Relaxed structures from a DFT study of Cl substituting for Si at the (103)[010] symmetric tilt grain boundary in C11b WSi2

They can include metastable forms and reference structures, such as a clean host or a free molecule. Learned potentials proposed many of the starting structures, and made any amorphous part.

A slab (ClSi139W70), relaxed in r2SCAN with the first 15 atoms held:
210
Lattice="8.029 -6.1993 0 8.029 6.1993 0 0 0 39.41" pbc="T T F"
Si 8.028 -5.709 20.717
W 6.422 -3.69 20.716
W 9.634 -3.69 20.716
Si 4.816 -1.646 20.717
Si 8.028 -1.646 20.717
Si 11.24 -1.646 20.717
Si 3.211 0.49 20.717
Si 6.422 0.49 20.717
Si 9.634 0.49 20.717
Si 12.845 0.49 20.717
W 4.816 2.509 20.716
W 8.028 2.509 20.716
W 11.24 2.509 20.716
Si 6.422 4.553 20.717
Si 9.634 4.553 20.717
Si 3.217 -0.507 6.494
Si 6.428 -0.507 6.494
Si 9.64 -0.507 6.494
Si 12.851 -0.507 6.494
Si 8.034 5.693 6.494
Si 6.42 -4.493 6.585
Si 9.632 -4.493 6.585
Si 4.814 1.707 6.585
Si 8.026 1.707 6.585
Si 11.238 1.707 6.585
W 4.821 -2.53 6.667
W 8.033 -2.53 6.667
W 11.244 -2.53 6.667
W 6.427 3.669 6.667
W 9.639 3.669 6.667
W 1.607 -0.008 8.549
W 4.819 -0.008 8.549
W 8.03 -0.008 8.549
W 11.242 -0.008 8.549
W 14.453 -0.008 8.549
Si 8.031 -4.15 8.563
Si 3.214 -2.096 8.56
Si 6.425 -2.096 8.56
Si 9.637 -2.096 8.56
Si 12.849 -2.096 8.56
Si 3.213 2.049 8.563
Si 6.425 2.049 8.563
Si 9.637 2.049 8.563
Si 12.848 2.049 8.563
Si 8.031 4.104 8.56
Si 8.03 -5.787 10.57
W 6.424 -3.728 10.617
W 9.636 -3.728 10.617
Si 4.819 -1.665 10.595
Si 8.03 -1.665 10.595
Si 11.242 -1.665 10.595
Si 3.213 0.412 10.57
Si 6.425 0.412 10.57
Si 9.636 0.412 10.57
Si 12.848 0.412 10.57
W 4.819 2.471 10.617
W 8.03 2.471 10.617
W 11.242 2.471 10.617
Si 6.425 4.535 10.595
Si 9.636 4.535 10.595
Si 4.819 -3.306 12.606
Si 8.03 -3.306 12.606
Si 11.242 -3.306 12.606
W 3.213 -1.243 12.619
W 6.425 -1.243 12.619
W 9.636 -1.243 12.619
W 12.848 -1.243 12.619
Si 1.607 0.816 12.619
Si 4.819 0.816 12.619
Si 8.03 0.816 12.619
Si 11.242 0.816 12.619
Si 14.453 0.816 12.619
Si 6.425 2.894 12.606
Si 9.636 2.894 12.606
W 8.03 4.956 12.619
W 8.03 -4.952 14.644
Si 6.424 -2.891 14.649
Si 9.636 -2.891 14.649
Si 1.607 -0.811 14.627
Si 4.819 -0.811 14.627
Si 8.03 -0.811 14.627
Si 11.242 -0.811 14.627
Si 14.453 -0.811 14.627
W 3.213 1.248 14.644
W 6.424 1.248 14.645
W 9.636 1.248 14.645
W 12.848 1.248 14.644
Si 4.818 3.308 14.649
Si 8.03 3.308 14.649
Si 11.242 3.308 14.649
Si 6.424 -4.521 16.651
Si 9.636 -4.521 16.651
W 4.818 -2.46 16.666
W 8.03 -2.46 16.666
W 11.242 -2.46 16.666
Si 3.212 -0.405 16.667
Si 6.424 -0.405 16.667
Si 9.636 -0.405 16.667
Si 12.847 -0.405 16.667
Si 4.818 1.678 16.651
Si 8.03 1.678 16.651
Si 11.242 1.678 16.652
W 6.424 3.74 16.666
W 9.636 3.74 16.666
Si 8.03 5.794 16.667
Si 8.03 -4.114 18.688
Si 3.212 -2.033 18.69
Si 6.424 -2.033 18.69
Si 9.636 -2.033 18.69
Si 12.847 -2.033 18.69
W 1.607 0.024 18.677
W 4.819 0.024 18.678
W 8.03 0.023 18.677
W 11.242 0.024 18.678
W 14.454 0.024 18.677
Si 3.212 2.085 18.688
Si 6.424 2.085 18.688
Si 9.635 2.085 18.688
Si 12.847 2.085 18.688
Si 8.03 4.166 18.69
Si 8.027 -4.116 22.747
Si 3.209 -2.036 22.747
Si 6.42 -2.036 22.746
Si 9.633 -2.036 22.747
Si 12.844 -2.035 22.747
Si 3.209 2.084 22.747
Si 6.421 2.083 22.748
Si 9.632 2.083 22.748
Si 12.844 2.084 22.747
Si 8.027 4.164 22.746
W 1.603 0.022 22.752
W 4.814 0.023 22.754
W 8.025 0.023 22.753
W 11.236 0.023 22.754
W 14.447 0.022 22.751
Si 6.419 -4.52 24.784
Si 9.634 -4.52 24.784
W 4.815 -2.46 24.764
W 8.027 -2.46 24.763
W 11.238 -2.46 24.764
Si 3.211 -0.405 24.768
Si 6.421 -0.405 24.768
Si 9.632 -0.405 24.768
Si 12.842 -0.405 24.768
Si 4.815 1.679 24.785
Si 8.027 1.681 24.785
Si 11.238 1.679 24.784
W 6.421 3.739 24.765
W 9.632 3.739 24.764
Si 8.027 5.794 24.766
W 8.027 -4.952 26.779
Si 6.419 -2.891 26.79
Si 9.634 -2.891 26.79
Si 1.604 -0.81 26.802
Si 4.816 -0.816 26.81
Si 8.027 -0.815 26.806
Si 11.237 -0.816 26.81
Si 14.449 -0.81 26.802
W 3.215 1.247 26.791
W 6.42 1.25 26.793
W 9.633 1.25 26.793
W 12.838 1.247 26.791
Si 4.815 3.31 26.791
Si 8.027 3.306 26.794
Si 11.239 3.31 26.791
Si 8.027 -3.296 28.831
W 3.207 -1.24 28.795
W 6.421 -1.232 28.792
W 9.632 -1.232 28.793
W 12.847 -1.24 28.795
Si 1.599 0.833 28.811
Si 4.818 0.828 28.818
Si 8.027 0.816 28.817
Si 11.235 0.828 28.818
Si 14.455 0.833 28.811
Si 6.417 2.906 28.842
Si 9.637 2.906 28.842
W 8.027 4.972 28.799
Si 4.821 -3.301 28.854
Si 11.232 -3.301 28.854
W 6.39 -3.714 30.801
W 9.665 -3.714 30.801
Si 4.811 -1.642 30.844
Si 11.244 -1.641 30.843
Si 3.192 0.399 30.85
Si 12.862 0.399 30.849
W 8.027 2.472 30.826
Si 6.457 4.552 30.848
Si 9.598 4.553 30.848
Si 8.027 -5.722 30.863
Si 8.027 -1.742 30.903
Si 6.438 0.384 30.857
Si 9.615 0.385 30.857
W 4.824 2.488 30.91
W 11.229 2.487 30.91
W 4.806 0.001 32.732
W 11.249 0.003 32.733
Si 6.33 -1.999 32.838
Si 9.726 -1.998 32.839
Si 3.175 -1.919 32.799
Si 12.879 -1.917 32.796
W 8.027 -0.104 32.769
W 1.528 -0.027 32.773
W 14.528 -0.028 32.771
Si 3.1 2.006 32.875
Si 6.492 1.986 32.918
Si 9.561 1.988 32.919
Si 12.956 2.005 32.877
Si 8.028 4.039 32.883
Cl 8.027 -5.183 34.434

A slab (ClSi139W70), relaxed in r2SCAN with the first 15 atoms held:
210
Lattice="8.029 -6.1993 0 8.029 6.1993 0 0 0 39.41" pbc="T T F"
Si 8.028 -5.709 20.717
W 6.422 -3.69 20.716
W 9.634 -3.69 20.716
Si 4.816 -1.646 20.717
Si 8.028 -1.646 20.717
Si 11.24 -1.646 20.717
Si 3.211 0.49 20.717
Si 6.422 0.49 20.717
Si 9.634 0.49 20.717
Si 12.845 0.49 20.717
W 4.816 2.509 20.716
W 8.028 2.509 20.716
W 11.24 2.509 20.716
Si 6.422 4.553 20.717
Si 9.634 4.553 20.717
Cl 9.639 -3.51 5.019
Si 3.429 -0.451 6.442
Si 7.814 5.746 6.441
Si 6.557 -4.548 6.51
Si 6.45 -0.542 6.501
Si 12.824 -0.541 6.503
Si 9.639 -0.308 6.537
Si 4.686 1.649 6.507
W 8.093 -2.478 6.643
W 11.183 -2.476 6.643
Si 8.054 1.768 6.587
Si 11.218 1.766 6.587
W 4.858 -2.544 6.66
W 6.385 3.655 6.66
W 9.637 3.824 6.709
Si 8.099 -4.183 8.492
Si 9.637 -2.095 8.549
Si 3.148 2.017 8.494
Si 6.398 2.027 8.54
Si 12.875 2.027 8.541
Si 3.266 -2.083 8.563
Si 6.435 -2.109 8.574
Si 12.838 -2.108 8.574
W 1.608 -0.08 8.558
W 4.853 -0.022 8.59
W 8.041 0.003 8.551
W 11.232 0.003 8.553
W 14.421 -0.021 8.588
Si 9.637 2.102 8.573
Si 7.977 4.116 8.562
Si 8.033 -5.792 10.55
W 6.437 -3.729 10.614
W 9.637 -3.722 10.608
Si 4.83 -1.662 10.6
Si 8.035 -1.668 10.593
Si 11.238 -1.667 10.594
Si 3.211 0.407 10.551
Si 6.428 0.423 10.587
Si 9.636 0.42 10.578
Si 12.845 0.423 10.587
W 4.808 2.47 10.614
W 8.03 2.473 10.614
W 11.243 2.473 10.614
Si 6.414 4.538 10.6
Si 9.637 4.547 10.588
Si 4.827 -3.304 12.603
Si 8.033 -3.306 12.603
Si 11.24 -3.306 12.603
W 3.216 -1.244 12.623
W 6.43 -1.242 12.626
W 9.637 -1.24 12.62
W 12.843 -1.242 12.626
Si 1.608 0.814 12.61
Si 4.813 0.816 12.616
Si 8.032 0.821 12.62
Si 11.241 0.821 12.62
Si 14.46 0.816 12.616
Si 6.418 2.895 12.603
Si 9.636 2.896 12.602
W 8.028 4.956 12.623
W 8.032 -4.951 14.645
Si 6.427 -2.892 14.648
Si 9.637 -2.892 14.648
Si 1.608 -0.811 14.624
Si 4.82 -0.811 14.626
Si 8.031 -0.81 14.629
Si 11.242 -0.81 14.629
Si 14.454 -0.811 14.626
W 3.212 1.249 14.645
W 6.424 1.248 14.645
W 9.636 1.249 14.647
W 12.849 1.248 14.645
Si 4.818 3.308 14.648
Si 8.03 3.309 14.647
Si 11.243 3.309 14.647
Si 6.426 -4.521 16.65
Si 9.637 -4.521 16.651
W 4.819 -2.46 16.667
W 8.031 -2.459 16.668
W 11.242 -2.459 16.668
Si 3.213 -0.405 16.666
Si 6.425 -0.405 16.666
Si 9.636 -0.404 16.667
Si 12.848 -0.405 16.666
Si 4.819 1.678 16.65
Si 8.03 1.679 16.651
Si 11.243 1.679 16.651
W 6.425 3.74 16.667
W 9.636 3.74 16.666
Si 8.031 5.794 16.666
Si 8.03 -4.114 18.687
Si 3.213 -2.034 18.689
Si 6.425 -2.034 18.689
Si 9.636 -2.034 18.69
Si 12.848 -2.033 18.689
W 1.609 0.023 18.679
W 4.82 0.024 18.679
W 8.032 0.024 18.679
W 11.244 0.024 18.679
W 14.455 0.023 18.679
Si 3.213 2.085 18.687
Si 6.424 2.085 18.687
Si 9.636 2.085 18.687
Si 12.848 2.085 18.687
Si 8.03 4.166 18.689
Si 8.026 -4.116 22.747
Si 3.208 -2.036 22.745
Si 6.42 -2.035 22.745
Si 9.631 -2.036 22.745
Si 12.843 -2.036 22.745
Si 3.208 2.084 22.747
Si 6.42 2.083 22.747
Si 9.632 2.084 22.747
Si 12.843 2.084 22.747
Si 8.026 4.164 22.745
W 1.6 0.022 22.754
W 4.812 0.022 22.754
W 8.023 0.022 22.754
W 11.235 0.023 22.754
W 14.447 0.022 22.754
Si 6.42 -4.52 24.784
Si 9.631 -4.52 24.784
W 4.814 -2.461 24.765
W 8.026 -2.461 24.765
W 11.237 -2.461 24.765
Si 3.208 -0.405 24.767
Si 6.42 -0.405 24.767
Si 9.631 -0.405 24.767
Si 12.843 -0.405 24.767
Si 4.814 1.679 24.784
Si 8.026 1.679 24.784
Si 11.237 1.679 24.784
W 6.42 3.738 24.765
W 9.632 3.738 24.765
Si 8.026 5.794 24.767
W 8.026 -4.952 26.792
Si 6.42 -2.892 26.789
Si 9.631 -2.892 26.789
Si 1.603 -0.815 26.805
Si 4.814 -0.815 26.805
Si 8.026 -0.815 26.805
Si 11.237 -0.815 26.805
Si 14.449 -0.815 26.805
W 3.208 1.247 26.792
W 6.42 1.247 26.792
W 9.631 1.247 26.792
W 12.843 1.247 26.792
Si 4.814 3.307 26.789
Si 8.026 3.307 26.789
Si 11.237 3.307 26.789
Si 4.815 -3.297 28.841
Si 8.026 -3.297 28.841
Si 11.238 -3.297 28.841
W 3.208 -1.237 28.793
W 6.42 -1.237 28.793
W 9.631 -1.237 28.793
W 12.843 -1.237 28.793
Si 1.603 0.826 28.817
Si 4.814 0.826 28.817
Si 8.026 0.826 28.817
Si 11.238 0.826 28.817
Si 14.449 0.826 28.817
Si 6.42 2.902 28.841
Si 9.632 2.902 28.841
W 8.026 4.962 28.793
Si 4.815 -1.66 30.848
Si 8.026 -1.66 30.848
Si 11.238 -1.66 30.848
Si 6.42 4.539 30.848
Si 9.632 4.54 30.848
Si 8.027 -5.804 30.851
W 6.42 -3.717 30.863
W 9.631 -3.717 30.863
Si 3.209 0.395 30.851
Si 6.421 0.395 30.851
Si 9.632 0.395 30.851
Si 12.844 0.395 30.851
W 4.814 2.482 30.863
W 8.026 2.482 30.863
W 11.237 2.482 30.863
W 1.605 -0.04 32.744
W 4.817 -0.04 32.744
W 8.028 -0.04 32.744
W 11.24 -0.04 32.744
W 14.451 -0.04 32.744
Si 3.204 -2.002 32.826
Si 6.416 -2.002 32.827
Si 9.627 -2.002 32.826
Si 12.839 -2.002 32.826
Si 8.022 4.197 32.826
Si 8.029 -4.216 32.917
Si 3.212 1.984 32.917
Si 6.423 1.984 32.917
Si 9.635 1.984 32.917
Si 12.847 1.984 32.917
